Relaxed structures: P-31m Ta2N(10-10) on Cmcm TaB(010)

2 cells of Ta2N(10-10) on 5 of TaB(010), with [1-21-3] along [10-2]; the film is strained by +1.9% and −2.6% in the plane and +0.1% along its normal. The learned potential PET-MAD placed the film on the substrate, for up to three pairs of terminations. DFT then relaxed up to 6 Å on each side of the interface, with the rest of the substrate held and the rest of the film rigid, and the same atoms of each slab alone.

The interface (30 B, 18 N and 66 Ta atoms), relaxed in r2SCAN+rVV10:
114
Lattice="-6.3006 3.2729 0 -3.1503 -6.5457 0 0 0 40.32" pbc="T T F"
Ta -8.666 -3.274 7.457
Ta -5.515 -3.274 7.457
Ta -2.365 -3.274 7.457
Ta -5.516 -0.001 7.457
Ta -2.365 -0.001 7.457
B -3.939 -4.913 8.214
B -7.09 -1.64 8.214
B -3.939 -1.64 8.214
B -0.789 -1.64 8.214
B -3.939 1.633 8.214
B -5.514 -4.911 9.191
B -2.364 -4.911 9.191
B -5.514 -1.638 9.191
B -2.364 -1.638 9.191
B -5.514 1.635 9.191
Ta -7.087 -3.275 9.951
Ta -3.937 -3.275 9.951
Ta -7.087 -0.002 9.951
Ta -3.937 -0.002 9.951
Ta -0.787 -0.002 9.951
Ta -5.512 -4.909 11.757
Ta -2.362 -4.909 11.757
Ta -5.512 -1.636 11.757
Ta -2.362 -1.636 11.757
Ta -5.512 1.637 11.757
B -7.088 -3.273 12.485
B -3.938 -3.273 12.485
B -7.088 0 12.485
B -3.938 0 12.485
B -0.788 0 12.485
B -8.663 -3.273 13.53
B -5.513 -3.273 13.53
B -2.363 -3.273 13.53
B -5.513 0 13.53
B -2.363 0 13.53
Ta -0.787 -1.636 14.249
Ta -3.943 -4.904 14.261
Ta -7.082 -1.642 14.261
Ta -3.935 -1.642 14.255
Ta -3.939 1.642 14.255
Ta -8.666 -3.257 16.084
Ta -2.359 -3.289 16.084
Ta -5.504 -0.022 16.071
Ta -2.37 0.022 16.072
Ta -5.512 -3.273 16.152
B -3.918 -1.67 16.847
B -0.787 -1.636 16.755
B -3.956 1.67 16.847
B -3.937 -4.893 16.88
B -7.088 -1.652 16.879
B -2.362 -4.909 17.811
B -2.364 -1.657 17.771
B -5.51 1.657 17.771
B -5.55 -4.851 17.928
B -5.474 -1.694 17.927
Ta -6.959 0.024 18.534
Ta -0.915 -0.024 18.535
Ta -3.937 0.001 18.555
Ta -3.83 -3.335 18.807
Ta -7.194 -3.21 18.806
Ta -5.887 -5.046 20.492
Ta -5.135 -1.498 20.492
N -7.738 -4.063 20.748
N -3.285 -2.479 20.749
Ta -3.089 -6.104 20.933
Ta -7.933 -0.435 20.934
Ta -2.325 -1.148 22.081
Ta -5.547 1.152 22.081
N -4.729 -5.717 22.208
N -6.293 -0.825 22.208
Ta -4.131 -3.677 22.271
Ta -6.891 -2.865 22.271
N -3.153 -2.419 23.739
Ta -4.878 -1.199 23.738
Ta -2.994 1.203 23.737
N -4.719 2.423 23.739
Ta -3.307 -6.184 23.782
Ta -7.715 -0.358 23.781
Ta -2.204 -1.215 25.248
Ta -5.667 1.219 25.25
Ta -4.077 -3.676 25.269
Ta -6.944 -2.865 25.268
N -8.661 -1.635 25.26
N -3.936 0.002 25.264
Ta -3.297 -6.137 26.793
N -5.511 -3.271 26.791
Ta -4.873 -1.228 26.793
Ta -7.725 -0.403 26.791
Ta -2.999 1.233 26.791
N -7.086 1.639 26.791
N -2.361 -4.907 28.325
Ta -4.088 -3.673 28.317
Ta -6.937 -2.871 28.316
Ta -2.212 -1.235 28.316
N -3.936 0.003 28.325
Ta -5.663 1.236 28.317
Ta -3.31 -6.122 29.847
N -7.874 -4.087 29.841
N -3.148 -2.45 29.841
Ta -4.885 -1.213 29.847
Ta -7.718 -0.422 29.847
Ta -2.993 1.215 29.847
N -4.721 -5.726 31.434
Ta -4.079 -3.703 31.375
Ta -6.942 -2.842 31.377
Ta -2.216 -1.205 31.377
N -6.296 -0.817 31.434
Ta -5.654 1.206 31.375
Ta -3.094 -6.102 32.771
Ta -4.669 -1.192 32.771
Ta -7.921 -0.437 32.768
Ta -3.196 1.2 32.768
N -7.873 -4.09 32.907
N -3.148 -2.453 32.907

The strained slab of P-31m Ta2N(10-10) alone (18 N and 36 Ta atoms), relaxed in r2SCAN+rVV10:
54
Lattice="-6.3006 3.2729 0 -3.1503 -6.5457 0 0 0 25.6" pbc="T T F"
N -7.872 -4.089 6.716
N -3.146 -2.453 6.716
Ta -3.103 -6.145 6.85
Ta -4.678 -1.236 6.85
Ta -7.915 -0.396 6.85
Ta -3.19 1.24 6.85
N -4.721 -5.725 8.151
Ta -4.076 -3.694 8.204
Ta -6.942 -2.847 8.204
Ta -2.217 -1.21 8.204
N -6.297 -0.816 8.151
Ta -5.651 1.215 8.204
Ta -3.298 -6.123 9.739
Ta -4.873 -1.214 9.739
Ta -7.72 -0.418 9.738
Ta -2.995 1.218 9.738
N -7.872 -4.089 9.768
N -3.146 -2.452 9.768
Ta -4.082 -3.672 11.272
Ta -6.935 -2.869 11.271
N -8.659 -1.635 11.277
Ta -2.21 -1.233 11.271
N -3.934 0.002 11.277
Ta -5.657 1.237 11.272
Ta -3.295 -6.138 12.801
N -5.508 -3.271 12.799
Ta -4.87 -1.228 12.801
Ta -7.722 -0.404 12.799
Ta -2.997 1.233 12.799
N -7.083 1.638 12.799
Ta -4.085 -3.673 14.325
Ta -6.935 -2.871 14.324
N -8.659 -1.634 14.333
Ta -2.209 -1.235 14.324
N -3.933 0.002 14.333
Ta -5.66 1.236 14.325
N -7.871 -4.087 15.849
N -3.146 -2.451 15.849
Ta -3.307 -6.123 15.855
Ta -4.883 -1.214 15.855
Ta -7.716 -0.422 15.855
Ta -2.99 1.215 15.855
N -4.719 -5.727 17.442
Ta -4.076 -3.704 17.383
Ta -6.939 -2.842 17.384
Ta -2.214 -1.206 17.384
N -6.294 -0.817 17.442
Ta -5.651 1.206 17.383
Ta -3.091 -6.102 18.779
Ta -4.666 -1.193 18.779
Ta -7.919 -0.437 18.776
Ta -3.193 1.199 18.776
N -7.871 -4.09 18.915
N -3.145 -2.454 18.915

The interface (30 B, 18 N and 66 Ta atoms), relaxed in r2SCAN+rVV10:
114
Lattice="-6.3006 3.2729 0 -3.1503 -6.5457 0 0 0 40.32" pbc="T T F"
B -8.66 -3.274 7.34
B -5.51 -3.274 7.34
B -2.359 -3.274 7.34
B -5.51 -0.001 7.34
B -2.36 -0.001 7.34
Ta -3.935 -4.91 7.716
Ta -7.085 -1.637 7.716
Ta -3.935 -1.637 7.716
Ta -7.085 1.635 7.716
Ta -3.935 1.635 7.716
Ta -8.663 -3.274 9.62
Ta -5.512 -3.274 9.62
Ta -2.362 -3.274 9.62
Ta -5.512 -0.001 9.62
Ta -2.362 -0.001 9.62
B -3.938 -4.91 10.298
B -7.088 -1.637 10.298
B -3.938 -1.637 10.298
B -0.788 -1.637 10.298
B -3.938 1.635 10.298
B -5.513 -4.91 11.38
B -2.363 -4.91 11.38
B -5.513 -1.637 11.38
B -2.363 -1.637 11.38
B -5.513 1.636 11.38
Ta -7.088 -3.273 12.1
Ta -3.938 -3.273 12.1
Ta -7.088 0 12.1
Ta -3.938 0 12.1
Ta -0.788 0 12.1
Ta -5.509 -4.908 13.908
Ta -2.363 -4.91 13.911
Ta -5.511 -1.636 13.912
Ta -2.365 -1.638 13.908
Ta -5.513 1.636 13.931
B -7.084 -3.254 14.648
B -3.937 -3.273 14.633
B -7.091 -0.019 14.649
B -3.936 -0.009 14.66
B -0.788 0.008 14.661
B -8.673 -3.267 15.737
B -5.516 -3.261 15.662
B -2.356 -3.285 15.661
B -5.5 -0.006 15.737
B -2.361 0 15.718
Ta -3.941 -4.878 16.445
Ta -3.93 -1.667 16.446
Ta -0.81 -1.667 16.407
Ta -3.913 1.667 16.403
Ta -7.087 -1.637 16.481
Ta -2.359 0.003 18.221
Ta -8.689 -3.293 18.258
Ta -5.48 0.022 18.252
B -3.946 -4.906 18.707
B -3.923 -1.637 18.712
B -3.989 1.624 18.731
B -7.028 1.651 18.747
Ta -5.532 -3.285 18.817
Ta -2.337 -3.264 18.826
B -7.082 -1.636 18.897
Ta -4.62 -5.381 20.771
Ta -7.792 -2.818 20.827
Ta -3.225 -1.155 20.77
Ta -6.358 -0.445 20.822
N -6.127 -4.009 20.859
N -1.721 -2.529 20.862
N -3.101 -5.772 22.233
N -4.746 -0.766 22.228
Ta -0.668 -1.244 22.284
Ta -4.029 1.253 22.284
Ta -2.572 -3.705 22.36
Ta -5.276 -2.833 22.358
Ta -4.545 -5.343 23.84
N -6.262 -4.087 23.834
Ta -8.017 -2.887 23.845
N -1.584 -2.45 23.835
Ta -3.303 -1.195 23.84
Ta -6.129 -0.378 23.843
N -7.073 -1.632 25.349
Ta -2.493 -3.675 25.359
Ta -5.351 -2.861 25.357
Ta -0.623 -1.225 25.354
N -2.348 0.004 25.363
Ta -4.072 1.234 25.353
Ta -4.562 -5.31 26.884
N -3.922 -3.269 26.884
Ta -8.01 -2.862 26.887
Ta -3.285 -1.226 26.887
Ta -6.137 -0.401 26.884
N -5.498 1.641 26.884
Ta -2.5 -3.671 28.411
Ta -5.349 -2.869 28.409
N -7.073 -1.632 28.419
Ta -0.624 -1.233 28.409
N -2.348 0.005 28.419
Ta -4.075 1.238 28.411
Ta -4.555 -5.329 29.94
N -6.286 -4.085 29.934
Ta -8.022 -2.848 29.941
N -1.56 -2.448 29.934
Ta -3.297 -1.211 29.941
Ta -6.13 -0.42 29.94
N -3.133 -5.724 31.527
Ta -2.49 -3.701 31.469
Ta -5.354 -2.84 31.47
Ta -0.628 -1.203 31.47
N -4.708 -0.815 31.527
Ta -4.066 1.208 31.469
Ta -4.758 -5.344 32.861
Ta -7.806 -2.827 32.865
Ta -3.081 -1.19 32.865
Ta -6.333 -0.435 32.861
N -6.285 -4.088 33
N -1.56 -2.452 33
